Relaxed structures: P4mm BaTiO3(110) on I-42d CuInSe2(110)

2 cells of BaTiO3(110) on 1 of CuInSe2(110), with [1-1-1] along [1-11]; the film is strained by +3.3% and +1.3% in the plane and +0.0% along its normal. The learned potential PET-MAD placed the film on the substrate, for up to three pairs of terminations. DFT then relaxed up to 6 Å on each side of the interface, with the rest of the substrate held and the rest of the film rigid, and the same atoms of each slab alone.

The strained slab of P4mm BaTiO3(110) alone (14 Ba, 42 O and 14 Ti atoms), relaxed in r2SCAN+rVV10:
70
Lattice="7.1032 0 0 -2.3901 6.689 0 0 0 33.6" pbc="T T F"
O -0.078 2.577 7.253
O 2.278 5.921 7.253
Ba 4.665 1.684 8.275
Ba -0.082 5.029 8.275
O 0.07 0.033 8.425
O 2.426 3.378 8.425
Ti 0.87 1.796 8.476
Ti 3.227 5.14 8.476
O 2.474 0.8 9.674
O 4.83 4.144 9.674
O 0.012 2.51 9.902
O 2.369 5.854 9.902
Ti 3.318 0.02 11.146
O 4.736 1.767 11.146
Ti 5.675 3.365 11.146
O -0.011 5.112 11.146
Ba 7.002 0.02 11.215
Ba 2.256 3.364 11.215
O 2.36 0.871 12.517
O 4.716 4.216 12.517
O -0.009 2.537 12.635
O 2.347 5.881 12.635
O 0.027 0.095 13.991
Ti 0.937 1.698 13.992
Ba 4.601 1.703 13.991
O 2.383 3.439 13.991
Ba -0.146 5.048 13.991
Ti 3.294 5.042 13.992
O 2.374 0.86 15.422
O 0.003 2.531 15.372
O 4.731 4.204 15.422
O 2.36 5.876 15.372
Ti 3.311 0.025 16.803
Ba 6.974 0.031 16.802
O 4.757 1.767 16.802
Ba 2.228 3.375 16.802
Ti 5.667 3.37 16.803
O 0.01 5.111 16.802
O 2.377 0.859 18.184
O 0.001 2.532 18.233
O 4.733 4.203 18.184
O 2.357 5.876 18.233
O 0.027 0.095 19.614
Ti 0.937 1.698 19.615
Ba 4.601 1.703 19.614
O 2.383 3.439 19.614
Ba -0.146 5.048 19.614
Ti 3.294 5.042 19.615
O 2.374 0.86 21.045
O 0.003 2.531 20.995
O 4.731 4.204 21.045
O 2.36 5.876 20.995
Ba 6.995 0.019 22.387
O 4.726 1.778 22.449
Ba 2.249 3.364 22.387
O -0.02 5.123 22.449
Ti 3.316 0.023 22.454
Ti 5.672 3.368 22.454
O -0.003 2.522 23.709
O 2.353 5.867 23.709
O 2.463 0.813 23.915
O 4.82 4.158 23.915
Ti 0.856 1.796 25.13
Ti 3.212 5.141 25.13
O 0.073 0.039 25.19
O 2.43 3.383 25.19
Ba 4.639 1.693 25.335
Ba -0.107 5.037 25.335
O -0.07 2.586 26.364
O 2.287 5.93 26.364
